Relaxed point defects in YBiO3 (R3c)

Each is one defect in a periodic cell, named by the atoms that it adds and removes. Nearby atoms may have rearranged, and its site needn't be the most stable one. Unless it was free, the lattice is the bulk crystal's, which may come from another functional.

One interstitial Mg atom (Bi12MgO36Y12), loosely relaxed in r2SCAN:
61
Lattice="6.0547 -6.9914 -5.0092 -3.0274 8.7393 -5.0092 6.0547 6.9914 5.0092" pbc="T T T"
O 2.642 3.398 -8.469
Y 2.802 5.357 -7.417
Bi 3.049 1.752 -6.796
O 4.306 -0.134 -5.888
O 6.679 1.516 -5.936
O 4.014 3.918 -5.9
O 7.434 5.037 -5.884
O 1.262 5.061 -5.837
O 3.678 6.681 -5.796
Y 6.064 3.475 -5.096
Y 3.132 8.603 -4.961
Bi 5.943 0.064 -4.332
Bi 3.114 5.117 -4.219
Bi 9.034 5.056 -4.215
O 4.967 2.177 -3.487
O 7.793 3.215 -3.544
O 5.386 5.079 -3.513
O 7.834 -3.144 -3.428
O 4.616 -1.824 -3.367
O 8.426 -0.287 -3.377
O 2.271 -0.217 -3.385
O 1.544 3.224 -3.404
O -0.762 4.991 -3.335
O 2.063 7.353 -3.293
O 8.051 7.518 -3.32
O 4.727 8.453 -3.316
O -1.4 8.638 -3.319
O 2.661 10.137 -3.153
Y -0.029 6.987 -2.57
Y 2.917 1.731 -2.508
Y 9.032 1.667 -2.523
Y 6.073 6.953 -2.509
Y 3.137 12.225 -2.403
Bi 8.999 -1.929 -1.896
Bi 2.971 -1.662 -1.77
Bi -0.071 3.403 -1.793
Bi 5.907 3.497 -1.84
Bi 3.037 8.586 -1.686
O 3.589 3.678 -1.431
O 4.261 0.511 -1
O 1.236 1.502 -0.902
O 9.675 3.248 -0.856
O 0.866 5.713 -0.887
O 4.39 6.684 -0.869
O 3.743 13.735 -0.866
O 10.046 0.354 -0.85
O 7.481 1.448 -0.818
O 7.01 5.598 -0.84
O 6.618 8.444 -0.769
O 3.977 10.871 -0.739
Y 2.859 5.293 -0.099
Y 2.941 15.592 -0.072
Y 9.042 5.218 0.001
Y 6.026 10.468 0.018
Bi 4.241 2.316 0.424
Bi 9.068 1.673 0.663
Bi 6.009 6.944 0.692
Mg 1.599 1.853 1.054
O 4.518 4.701 1.56
O 8.148 3.929 1.724
O 4.998 9.107 1.68

One interstitial Mg atom (Bi12MgO36Y12, charge +1, atomic moments summing to 0.8 μB), relaxed in r2SCAN:
61
Lattice="6.0547 -6.9914 -5.0092 -3.0274 8.7393 -5.0092 6.0547 6.9914 5.0092" pbc="T T T"
O 2.557 3.421 -8.456
Bi 3.028 1.747 -6.761
O 4.309 -0.103 -5.876
O 6.676 1.545 -5.939
O 3.983 3.943 -5.891
O 7.447 5.026 -5.886
O 1.281 5.126 -5.787
O 3.726 6.704 -5.838
Y 6.042 3.492 -5.125
Y 8.982 8.606 -5.073
Y 3.177 8.63 -5.014
Bi 5.965 0.106 -4.342
Bi 3.059 5.144 -4.234
Bi 9.041 5.091 -4.211
O 4.955 2.212 -3.498
O 7.718 3.212 -3.463
O 7.852 -3.179 -3.435
O 8.454 -0.292 -3.366
O 2.249 -0.181 -3.372
O 1.594 3.319 -3.397
O 5.448 5.029 -3.444
O 2.039 7.425 -3.35
O 4.618 -1.764 -3.335
O -0.767 5.022 -3.315
O 8.077 7.5 -3.311
O 4.738 8.438 -3.34
O -1.423 8.688 -3.297
O 2.755 10.22 -3.264
Y -0.029 7.037 -2.575
Y 9.061 1.672 -2.519
Y 2.914 1.773 -2.5
Y 6.09 6.95 -2.506
Y 5.819 -3.342 -2.407
Y 3.159 12.253 -2.386
Bi 9.009 -1.926 -1.896
Bi 5.979 3.484 -1.92
Bi 2.971 -1.62 -1.758
Bi -0.079 3.47 -1.77
Bi 3.085 8.614 -1.759
O 3.61 3.589 -1.275
O 4.322 0.648 -0.971
O 1.263 1.509 -0.862
O 0.882 5.746 -0.898
O 4.373 6.735 -0.896
O 10.037 0.364 -0.84
O 7.496 1.499 -0.836
O 9.717 3.277 -0.84
O 7.03 5.629 -0.831
O 6.623 8.47 -0.766
O 3.75 13.727 -0.803
O 3.981 10.873 -0.728
Y 2.882 5.321 -0.105
Y 9.053 5.251 0.014
Y 6.028 10.491 0.036
Bi 4.103 2.27 0.53
Bi 9.086 1.702 0.668
Bi 6.023 6.962 0.691
Mg 1.469 1.867 1.087
O 4.541 4.67 1.537
O 5.033 9.148 1.698
O 8.179 3.973 1.771

One interstitial P atom (Bi12O36PY12, charge -3), loosely relaxed in r2SCAN:
61
Lattice="6.0547 -6.9914 -5.0092 -3.0274 8.7393 -5.0092 6.0547 6.9914 5.0092" pbc="T T T"
Y 3.04 1.77 -9.975
O 2.198 3.105 -8.157
Bi 2.708 1.685 -6.644
O 3.688 6.861 -6.075
O 4.455 -0.335 -5.961
O 1.466 4.987 -5.919
O 4.042 3.882 -5.844
O 7.438 5.044 -5.795
Y 6.074 3.487 -4.985
Y -0.017 3.567 -5.006
Y 3.019 8.679 -4.993
Bi 2.933 5.018 -4.336
Bi 5.717 -0.234 -4.163
Bi 9.071 5.155 -4.205
O 5.037 -2.251 -3.87
Bi 0.053 10.267 -3.845
O -0.616 5.286 -3.657
O 4.919 8.428 -3.657
O 7.765 3.061 -3.61
O 1.819 3.247 -3.633
O -1.253 8.527 -3.52
O 3.424 -0.147 -3.372
O 5.004 2.277 -3.298
O 5.572 5.038 -3.322
O 8.075 7.354 -3.265
O 2.095 7.458 -3.348
O 2.719 10.265 -3.3
O 8.486 -0.336 -3.167
O 8.387 -3.117 -2.963
Y 6.148 -3.616 -2.602
Y 8.986 1.704 -2.504
Y 0.051 7.027 -2.494
Y 5.993 6.982 -2.42
Y 2.988 12.284 -2.4
Y 2.957 1.84 -2.32
O 1.272 0.145 -1.896
Bi 5.959 3.5 -1.786
Bi -0.514 3.769 -1.714
Bi 2.858 8.781 -1.687
Bi 2.687 -1.418 -1.603
Bi 8.922 -1.7 -1.499
O 0.71 8.922 -1.337
O 3.944 3.556 -1.061
O 9.508 3.384 -0.987
O 6.641 8.705 -1.043
O 7.42 1.448 -0.849
O 1.106 6.006 -0.771
O 4.36 6.741 -0.759
O 3.989 10.901 -0.818
O 10.119 0.6 -0.725
O 7.087 5.89 -0.678
O 3.598 13.667 -0.66
O 4.007 0.59 -0.624
P 1.168 2.603 -0.188
Y 2.921 5.116 0.142
Y 9.03 5.234 0.104
Bi 8.956 1.572 0.781
Bi 5.857 6.899 0.861
O 4.846 5.123 1.607
O 4.932 9.348 1.68
O 7.951 4.285 1.796

One interstitial P atom (Bi12O36PY12, charge -1), loosely relaxed in r2SCAN:
61
Lattice="6.0547 -6.9914 -5.0092 -3.0274 8.7393 -5.0092 6.0547 6.9914 5.0092" pbc="T T T"
O 2.116 3.094 -8.073
Y 3.023 5.14 -7.563
Bi 2.895 1.656 -6.629
O 4.451 -0.344 -5.894
O 6.663 1.493 -5.873
O 7.441 4.98 -5.946
O 3.694 6.749 -5.877
O 4.018 3.886 -5.84
O 1.438 5.075 -5.841
Y 0.038 3.531 -5.127
Y 6.082 3.449 -5.028
Y 3.022 8.704 -5.031
Y 8.99 8.69 -4.858
Bi 6.042 -0.029 -4.314
Bi 3.049 5.215 -4.336
Bi 0.127 10.134 -3.697
O 7.821 3.194 -3.587
O -0.656 5.128 -3.553
O 1.606 3.318 -3.402
O 5.577 5.03 -3.406
O 4.704 8.458 -3.366
O 2.674 10.325 -3.407
O 4.688 -2.011 -3.327
O 8.41 -0.267 -3.326
O 2.578 -0.118 -3.32
O 5.078 2.151 -3.339
O 2.019 7.497 -3.343
O -1.369 8.492 -3.335
O 8.176 -3.076 -3.195
O 8.113 7.31 -3.218
Y 9.038 1.711 -2.564
Y 0.034 6.96 -2.497
Y 6.057 6.952 -2.456
Y 3.041 1.909 -2.317
Bi -0.2 3.608 -1.982
Bi 3.021 -1.657 -1.808
Bi 9.072 -1.741 -1.754
Bi 6.074 3.53 -1.826
Bi 3.1 8.781 -1.806
O 0.997 1.32 -1.285
O 4.028 3.667 -1.232
O 7.439 1.4 -0.913
O 9.592 3.297 -0.901
O 1.019 5.699 -0.865
O 4.077 10.948 -0.928
O 10.083 0.488 -0.776
O 4.404 6.842 -0.775
O 6.738 8.523 -0.843
O 3.611 13.797 -0.824
O 7.019 5.721 -0.736
O 3.937 0.548 -0.595
P 1.323 2.505 -0.055
Y 3.009 5.144 -0.002
Y 9.062 5.254 0.028
Bi 8.977 1.731 0.661
Bi 3.016 12.134 0.663
Bi 5.995 7.024 0.783
O 4.932 9.224 1.478
O 8.076 4.049 1.709
O 4.684 5.109 1.651
Y 6.066 3.576 2.488

One interstitial P atom (Bi12O36PY12, charge +1), loosely relaxed in r2SCAN:
61
Lattice="6.0547 -6.9914 -5.0092 -3.0274 8.7393 -5.0092 6.0547 6.9914 5.0092" pbc="T T T"
O 3.295 3.356 -8.399
P 4.499 2.608 -7.592
Bi 2.838 1.25 -6.178
O 4.39 -0.337 -5.94
O 6.695 1.451 -5.874
O 7.362 5.104 -5.908
O 1.335 5.125 -5.837
O 3.725 6.81 -5.822
O 3.884 4.011 -5.704
Y 5.995 3.498 -5.167
Bi 6.132 0.007 -4.302
Bi 9.024 5.209 -4.316
Bi 2.964 5.231 -4.225
O -1.104 8.451 -3.687
O 5.058 2.2 -3.473
O 1.615 3.299 -3.453
O 7.703 3.287 -3.47
O 2.353 -0.266 -3.4
O 8.389 -0.132 -3.408
O -0.731 4.985 -3.374
O 5.424 5.062 -3.418
O 2.011 7.496 -3.379
O 4.654 8.63 -3.393
O 2.313 10.334 -3.429
O 8.087 -2.951 -3.349
O 4.627 -1.979 -3.335
O 8.139 7.636 -3.155
Y 3.006 1.729 -2.669
Y 6.014 7.055 -2.577
Y 9.072 1.791 -2.526
Y 0.061 6.849 -2.53
Y 6.083 -3.353 -2.41
Bi 6.007 3.56 -1.945
Bi 3.005 -1.709 -1.806
Bi 9.096 -1.729 -1.822
Bi 0.014 3.373 -1.821
Bi 2.991 8.762 -1.834
O 1.374 1.499 -1.067
O 3.681 3.407 -1.063
O 4.13 0.511 -1.026
O 9.742 3.247 -0.857
O 0.996 5.655 -0.861
O 7.067 5.753 -0.917
O 4.352 6.805 -0.943
O 6.439 8.601 -0.922
O 3.616 13.763 -0.867
O 10.133 0.455 -0.821
O 7.501 1.552 -0.787
O 3.925 10.949 -0.829
Y 6.06 0.006 -0.041
Y 9.045 5.135 0.019
Y 3.007 5.293 -0.04
Y 5.987 10.558 -0.036
Bi 3.216 1.885 0.5
Bi 5.977 7.017 0.641
Bi 9.043 1.721 0.684
O 4.669 5.077 1.589
O 5.037 9.149 1.643
O 8.069 3.864 1.673
Y 6.023 3.537 2.479
Y 6.088 6.967 4.943

One interstitial P atom (Bi12O36PY12, charge +3), loosely relaxed in r2SCAN:
61
Lattice="6.0547 -6.9914 -5.0092 -3.0274 8.7393 -5.0092 6.0547 6.9914 5.0092" pbc="T T T"
O 4.576 1.792 -8.276
Y 3.215 5.205 -7.369
Bi 2.955 1.632 -6.641
O 3.618 6.971 -6.251
O 4.022 -0.125 -6.024
O 1.521 4.853 -5.921
O 4.288 4.062 -5.773
O 6.685 1.455 -5.654
O 7.532 5.132 -5.657
P 4.893 -3.714 -4.95
Y 0.063 3.453 -5.008
Y 2.888 8.57 -5.043
Y 6.22 3.489 -4.829
Bi 3.034 4.923 -4.254
Bi 6.269 -0.026 -4.132
Bi 9.194 5.078 -4.136
O 5.187 -4.931 -4.035
O 4.825 -2.479 -3.99
O 2.174 2.979 -3.893
O 8.006 -3.314 -3.654
O 8.362 -0.181 -3.401
O -0.375 5.064 -3.366
O 4.551 8.221 -3.366
O 3.039 10.4 -3.423
O 2.476 -0.354 -3.257
O 8.005 3.372 -3.323
O 8.008 7.622 -3.285
O 1.815 7.675 -3.257
O 5.33 2.03 -3.183
O 5.381 4.844 -3.166
Y 3.226 1.589 -2.511
Y 6.045 6.884 -2.479
Y 9.177 1.701 -2.397
Y -0.113 7.065 -2.413
Y 2.941 12.352 -2.365
Bi 0.558 3.609 -1.874
Bi 9.088 -1.642 -1.715
Bi 3.024 8.619 -1.75
Bi 2.857 -1.79 -1.628
Bi 5.968 3.431 -1.577
O 10.19 0.133 -1.141
O 3.79 3.26 -0.965
O 3.853 13.933 -0.9
O 3.925 0.214 -0.845
O 7.47 1.357 -0.816
O 1.487 1.493 -0.831
O 1.007 5.752 -0.846
O 4.281 6.849 -0.789
O 6.606 8.434 -0.844
O 4.114 11.014 -0.755
O 6.848 5.659 -0.743
O 9.54 3.192 -0.609
Y 12.053 0.007 -0.002
Y 3.024 5.152 -0.001
Y 8.809 5.342 0.036
Bi 2.918 1.703 0.758
Bi 5.877 7.062 0.766
Bi 8.259 1.668 1.143
O 7.954 3.931 1.662
O 4.559 5.027 1.662
O 5.189 9.256 1.798

One interstitial P atom (Bi12O36PY12, charge +5), loosely relaxed in r2SCAN:
61
Lattice="6.0547 -6.9914 -5.0092 -3.0274 8.7393 -5.0092 6.0547 6.9914 5.0092" pbc="T T T"
O 4.791 2.027 -8.142
O 2.692 3.347 -8.135
P 4.152 3.325 -7.604
Bi 2.571 1.035 -6.375
O 4.147 3.419 -6.08
O 4.412 -0.268 -5.901
O 6.815 1.506 -5.861
O 7.458 5.145 -5.806
O 3.731 6.707 -5.819
O 1.358 5.185 -5.749
Y 6.196 3.496 -5.029
Y -0.057 3.618 -5.018
Bi 6.124 0.06 -4.283
Bi 9.05 5.237 -4.258
Bi 2.861 5.406 -4.121
O 2.266 -0.096 -3.514
O 4.547 -1.721 -3.359
O 8.386 -0.3 -3.376
O 5.181 2.199 -3.371
O 7.8 3.332 -3.391
O 1.638 3.385 -3.416
O 5.424 4.986 -3.419
O 2.008 7.344 -3.425
O 8.081 7.515 -3.399
O 4.685 8.587 -3.426
O 2.484 10.249 -3.392
O -0.66 5.013 -3.276
O 7.793 -4.085 -3.1
Y 3.047 1.851 -2.717
Y 5.952 6.973 -2.673
Y 9.125 1.733 -2.545
Y 5.721 -3.118 -2.366
Y 0.006 6.984 -2.429
Bi 6.05 3.524 -1.893
Bi 2.828 -1.397 -1.829
Bi 0.04 3.505 -1.805
Bi 3.096 8.826 -1.809
Bi 9.236 -1.644 -1.692
O 4.215 0.422 -1.122
O 3.72 3.387 -1.071
O 7.435 6.138 -1.054
O 10.14 0.261 -0.999
O 4.454 6.714 -0.973
O 1.576 1.345 -0.94
O 7.498 1.551 -0.857
O 9.829 3.171 -0.859
O 0.994 5.631 -0.858
O 6.469 8.606 -0.868
O 3.681 13.868 -0.87
O 3.943 10.917 -0.834
Y 6.142 -0.035 -0.068
Y 3.079 5.343 -0.102
Y 9.137 5.106 -0.036
Bi 3.371 1.796 0.387
Bi 8.915 1.823 0.729
Bi 5.986 7.135 0.689
O 8.038 3.839 1.523
O 4.452 4.816 1.617
O 5.112 9.104 1.61
Y 6.039 3.517 2.509
Y 6.034 7.03 4.967

One interstitial P atom (Bi12O36PY12, charge -2, atomic moments summing to 0.8 μB), loosely relaxed in r2SCAN:
61
Lattice="6.0547 -6.9914 -5.0092 -3.0274 8.7393 -5.0092 6.0547 6.9914 5.0092" pbc="T T T"
O 4.548 1.442 -8.163
O 2.12 3.109 -8.02
Y 3.009 5.143 -7.514
Bi 2.891 1.654 -6.58
O 7.445 5.017 -5.902
O 4.457 -0.322 -5.833
O 6.711 1.429 -5.811
O 3.972 3.867 -5.803
O 1.43 5.128 -5.775
O 3.725 6.737 -5.801
Y 6.08 3.456 -5.076
Y 0.027 3.556 -5.09
Y 8.972 8.712 -4.813
Bi 6.029 -0.015 -4.256
Bi 3.052 5.228 -4.278
Bi 9.029 5.201 -4.339
O 7.807 3.215 -3.59
O 5.106 2.149 -3.451
O -0.628 5.097 -3.46
O 8.464 -0.192 -3.367
O 2.451 -0.126 -3.447
O 1.599 3.272 -3.381
O 5.589 5.043 -3.449
O 2.564 10.337 -3.398
O 4.625 -2.074 -3.35
O 2.067 7.448 -3.307
O 4.714 8.552 -3.319
Bi 0.066 10.099 -3.343
O 8.032 -2.894 -3.221
O 8.061 7.324 -3.205
Y 9.067 1.763 -2.56
Y 0.041 6.951 -2.46
Y 6.02 6.973 -2.479
Y 3.12 1.856 -2.382
Bi 3.089 -1.548 -1.851
Bi -0.116 3.597 -1.909
Bi 6.082 3.559 -1.87
Bi 9.073 -1.671 -1.794
Bi 3.123 8.778 -1.776
O 4.006 3.699 -1.368
O 4.287 0.255 -1.271
O 1.251 1.164 -1.161
O 7.466 1.414 -0.887
O 9.609 3.334 -0.936
O 0.98 5.615 -0.879
O 4.077 10.978 -0.908
O 10.132 0.547 -0.797
O 6.967 5.712 -0.806
O 4.35 6.838 -0.819
O 6.645 8.522 -0.822
O 3.518 13.819 -0.796
Y 6.032 -0.02 -0.019
P 1.487 2.411 0.003
Y 3 5.117 -0.036
Y 9.009 5.255 -0.012
Bi 8.974 1.809 0.669
Bi 5.983 7.047 0.758
O 4.968 9.208 1.499
O 8.007 3.984 1.565
O 4.634 5.039 1.616
Y 6.074 3.59 2.492

One interstitial P atom (Bi12O36PY12, atomic moments summing to 0.8 μB), loosely relaxed in r2SCAN:
61
Lattice="6.0547 -6.9914 -5.0092 -3.0274 8.7393 -5.0092 6.0547 6.9914 5.0092" pbc="T T T"
O 3.162 3.252 -8.401
P 4.362 2.476 -7.636
Y 3.1 5.351 -7.42
O 7.397 5.017 -5.956
O 1.387 5.089 -5.855
O 4.462 -0.305 -5.795
Bi 2.963 1.394 -5.775
O 6.708 1.454 -5.768
O 3.718 6.83 -5.835
O 3.935 4.056 -5.695
Y 5.999 3.48 -5.091
Bi 8.913 5.373 -4.379
Bi 6.128 -0.019 -4.221
Bi 2.97 5.264 -4.214
O 7.776 7.273 -3.94
O -1.342 8.243 -3.636
O 2.272 10.349 -3.476
O 2.379 -0.311 -3.352
O 8.417 -0.16 -3.371
O 1.643 3.302 -3.4
O 7.671 3.396 -3.417
O 5.365 5.076 -3.352
O 1.998 7.509 -3.358
O 4.636 8.651 -3.362
O 8.157 -3.019 -3.331
O 4.656 -2.038 -3.347
O 5.122 2.199 -3.343
O -0.589 5.019 -3.332
Y 3.032 1.722 -2.602
Y 9.061 1.837 -2.588
Y 6.086 7.09 -2.595
Y 0.086 6.878 -2.447
Bi 6.027 3.605 -1.866
Bi 3.049 -1.716 -1.792
Bi 9.151 -1.687 -1.78
Bi 0.041 3.408 -1.835
Bi 3.054 8.82 -1.803
O 4.079 0.41 -0.986
O 10.134 0.532 -1.018
O 1.375 1.501 -1.045
O 3.69 3.389 -0.982
O 3.993 10.921 -0.978
O 3.678 13.764 -1.011
O 9.693 3.284 -0.911
O 7.057 5.789 -0.912
O 4.338 6.887 -0.873
O 6.514 8.641 -0.916
O 7.484 1.544 -0.814
O 1.011 5.637 -0.793
Y 6.042 0.012 -0.024
Y 9.042 5.166 0.001
Y 3.033 5.303 -0.005
Y 5.971 10.608 -0.042
Bi 9.043 1.78 0.622
Bi 3.166 1.887 0.581
Bi 5.976 7.087 0.645
O 8.093 3.791 1.552
O 4.693 5.111 1.614
O 5.028 9.201 1.591
Y 6.071 3.517 2.414
Y 6.016 6.931 4.813

One interstitial P atom (Bi12O36PY12, charge +2, atomic moments summing to 0.7 μB), loosely relaxed in r2SCAN:
61
Lattice="6.0547 -6.9914 -5.0092 -3.0274 8.7393 -5.0092 6.0547 6.9914 5.0092" pbc="T T T"
O 3.168 3.433 -8.602
O 4.55 1.428 -8.239
P 4.57 2.969 -8.068
O 4.551 3.449 -6.608
Bi 2.586 1.087 -6.396
O 4.381 -0.283 -5.873
O 1.444 4.921 -5.856
O 6.754 1.528 -5.84
O 7.388 5.173 -5.843
O 3.795 6.762 -5.834
Y 3.124 -1.887 -4.955
Y 6.148 3.519 -5.004
Y 3.018 8.64 -4.985
Bi 6.096 0.007 -4.259
Bi 9.036 5.181 -4.181
Bi 2.855 4.952 -4.045
O 1.563 3.17 -3.492
O 8.057 -2.946 -3.364
O 2.454 -0.277 -3.352
O 8.366 -0.128 -3.404
O 5.113 2.224 -3.363
O 7.814 3.375 -3.446
O -0.758 4.987 -3.378
O 5.473 5.035 -3.372
O 7.902 7.683 -3.372
O 4.623 8.641 -3.384
O 4.726 -1.926 -3.333
O 1.94 7.57 -3.306
O 2.386 10.307 -3.19
Y 5.881 7.042 -2.61
Y 2.982 1.697 -2.528
Y 9.009 1.779 -2.493
Y 0.024 6.842 -2.466
Y 6.05 -3.311 -2.379
Y 3.053 12.343 -2.41
Bi 2.971 -1.703 -1.776
Bi 9.047 -1.731 -1.795
Bi -0.025 3.276 -1.766
Bi 5.821 3.572 -1.843
Bi 2.901 8.752 -1.716
O 3.606 3.663 -1.412
O 1.186 1.446 -1.189
O 7.494 6.176 -1.005
O 10.027 0.423 -0.851
O 4.487 6.709 -0.853
O 6.455 8.604 -0.89
O 3.801 13.83 -0.891
O 4.096 0.671 -0.813
O 7.422 1.548 -0.75
O 9.79 3.192 -0.842
O 0.946 5.695 -0.809
O 3.866 10.951 -0.742
Y 2.968 5.341 -0.033
Y 5.93 10.56 -0.025
Bi 8.98 1.647 0.709
Bi 3.592 2.224 0.696
Bi 5.976 7.086 0.725
O 4.685 5.042 1.589
O 5.003 9.066 1.633
O 8.12 3.898 1.727
Y 5.969 6.933 4.855

One interstitial P atom (Bi12O36PY12, charge +4, atomic moments summing to 0.8 μB), loosely relaxed in r2SCAN:
61
Lattice="6.0547 -6.9914 -5.0092 -3.0274 8.7393 -5.0092 6.0547 6.9914 5.0092" pbc="T T T"
O 2.982 3.435 -8.435
O 4.554 1.537 -8.148
P 4.353 3.035 -7.836
Bi 2.542 1.017 -6.387
O 4.364 3.503 -6.386
O 4.386 -0.29 -5.852
O 6.761 1.506 -5.895
O 7.429 5.106 -5.881
O 1.497 5.006 -5.812
O 3.748 6.714 -5.749
Y 3.094 -1.882 -4.958
Y 6.209 3.487 -5.02
Y -0.034 3.576 -5.011
Bi 6.123 0.043 -4.278
Bi 9.069 5.21 -4.266
Bi 2.862 5.372 -4.127
O 8.04 -2.986 -3.35
O 2.309 -0.198 -3.369
O 8.413 -0.157 -3.401
O 5.128 2.214 -3.359
O 1.615 3.318 -3.379
O 7.784 3.333 -3.399
O 5.429 4.999 -3.428
O 1.985 7.283 -3.418
O 7.963 7.603 -3.401
O 4.599 8.611 -3.394
O 4.653 -1.786 -3.306
O -0.731 4.981 -3.344
O 2.333 10.246 -3.347
Y 5.893 7.004 -2.663
Y 3.019 1.766 -2.619
Y 9.102 1.76 -2.518
Y 5.986 -3.178 -2.44
Y -0.018 6.87 -2.435
Bi 6.017 3.537 -1.889
Bi 9.131 -1.769 -1.821
Bi 2.904 -1.607 -1.793
Bi 0.037 3.396 -1.77
Bi 3.024 8.796 -1.765
O 3.721 3.447 -1.07
O 7.455 6.132 -1.045
O 10.079 0.43 -0.863
O 4.094 0.523 -0.932
O 1.454 1.515 -0.899
O 0.955 5.641 -0.854
O 4.425 6.725 -0.935
O 6.454 8.593 -0.902
O 3.715 13.795 -0.866
O 7.445 1.562 -0.81
O 9.778 3.206 -0.826
O 3.921 10.872 -0.802
Y 6.06 -0.017 -0.036
Y 2.979 5.325 -0.018
Bi 3.301 2.002 0.513
Bi 8.999 1.703 0.674
Bi 5.941 7.071 0.694
O 4.657 5.006 1.611
O 5.103 9.06 1.643
O 8.094 3.908 1.688
Y 6.058 3.516 2.511
Y 5.996 6.961 4.881

One interstitial S atom (Bi12O36SY12, charge -2), loosely relaxed in r2SCAN:
61
Lattice="6.0547 -6.9914 -5.0092 -3.0274 8.7393 -5.0092 6.0547 6.9914 5.0092" pbc="T T T"
Y 3.002 5.385 -7.214
O 1.445 3.515 -7.129
Bi 2.811 1.844 -6.8
O 6.635 1.517 -5.957
O 4.481 -0.333 -5.935
O 3.969 4.005 -5.709
O 3.866 6.863 -5.688
O 1.382 5.615 -5.494
Y 0.235 3.594 -5.201
Y 6.011 3.46 -5.045
S 6.293 -4.729 -4.386
Bi 6.048 -0.015 -4.414
Bi 3.116 5.328 -4.063
O 2.499 -0.21 -3.623
O 1.822 3.336 -3.59
O -1.354 8.369 -3.599
O -0.698 4.986 -3.495
O 2.3 10.286 -3.458
O 5.046 2.147 -3.426
O 7.7 3.143 -3.404
O 5.547 5.035 -3.402
O 7.869 7.797 -3.418
O 4.707 -1.873 -3.252
O 8.483 -0.334 -3.309
O 2.066 7.481 -3.324
O 4.734 8.686 -3.271
O 8.229 -3.123 -3.104
Y 3.071 1.766 -2.565
Y -0.027 6.935 -2.614
Y 9.117 1.628 -2.529
Y 6.055 6.956 -2.374
O 0.925 1.013 -1.938
Bi -0.047 3.358 -1.896
Bi 3.109 -1.611 -1.786
Bi 6.238 3.522 -1.839
Bi 9.253 -1.834 -1.696
Bi 3.041 8.62 -1.733
O 7.267 5.425 -1.176
O 9.878 3.287 -1.1
O 4.182 6.724 -1.114
O 10.153 0.367 -0.988
O 3.982 0.345 -0.926
O 7.484 1.581 -0.857
O 1.06 5.659 -0.877
O 4.146 10.861 -0.893
O 1.454 11.82 -0.943
O 3.661 13.572 -0.919
O 3.295 3.13 -0.771
O 6.888 8.33 -0.654
Y 9.153 5.142 -0.095
Y 6.064 0.069 0.007
Y 3.038 5.217 0.066
Bi 3.151 12.043 0.618
Bi 9.203 1.685 0.771
Bi 2.965 1.802 0.952
Bi 6.296 7.18 1.148
O 5.048 9.097 1.427
O 8.176 3.739 1.493
O 4.747 4.935 1.659
Y 6.146 3.393 2.398
Y 6.099 6.783 4.821

One interstitial S atom (Bi12O36SY12), loosely relaxed in r2SCAN:
61
Lattice="6.0547 -6.9914 -5.0092 -3.0274 8.7393 -5.0092 6.0547 6.9914 5.0092" pbc="T T T"
O 2.329 3.217 -8.246
Y 2.881 5.179 -7.34
Bi 2.872 1.686 -6.771
O 7.394 4.992 -5.853
O 4.469 -0.304 -5.807
O 6.65 1.526 -5.845
O 3.724 6.63 -5.758
O 1.254 5.143 -5.742
O 3.709 3.721 -5.59
Y 5.924 3.48 -5.048
Y -2.969 8.756 -4.956
Bi 6.093 -0.045 -4.346
Bi 8.992 5.241 -4.33
Bi 2.925 5.214 -4.174
O 7.476 -3.157 -3.94
O 2.468 10.27 -3.454
O 2.371 -0.217 -3.442
O 5.102 2.109 -3.379
O 7.659 3.273 -3.436
O 7.981 7.377 -3.406
O 1.905 7.545 -3.435
O -1.387 8.486 -3.363
O 4.652 8.468 -3.368
O 4.588 -2.055 -3.313
O 8.513 -0.308 -3.25
O 1.612 3.263 -3.347
O -0.652 4.983 -3.282
O 5.328 4.964 -3.326
S 8.601 -3.669 -2.781
Y 3.046 1.737 -2.625
Y 9.071 1.797 -2.583
Y 5.996 6.945 -2.503
Y -0.036 6.966 -2.498
Bi 2.983 8.744 -1.885
Bi 2.999 -1.712 -1.847
Bi 6.022 3.438 -1.839
Bi 0.008 3.479 -1.809
Bi 9.407 -1.452 -1.581
O 4.258 0.247 -1.18
O 1.513 1.318 -0.972
O 10.25 0.615 -0.912
O 7.515 1.457 -0.898
O 3.756 3.192 -0.875
O 9.666 3.307 -0.904
O 1.134 5.722 -0.923
O 7.028 5.695 -0.854
O 6.708 8.591 -0.933
O 3.997 10.94 -0.874
O 4.38 6.774 -0.827
O 3.514 13.766 -0.845
Y 6.181 -0.112 -0.085
Y 3.078 5.177 0.035
Y 9.044 5.239 -0.026
Y 5.984 10.504 0
Bi 3.218 1.318 0.499
Bi 9.066 1.828 0.65
Bi 6.062 7.015 0.708
O 8.025 3.881 1.591
O 5.034 9.193 1.63
O 4.813 5.236 1.731
Y 6.033 3.487 2.479
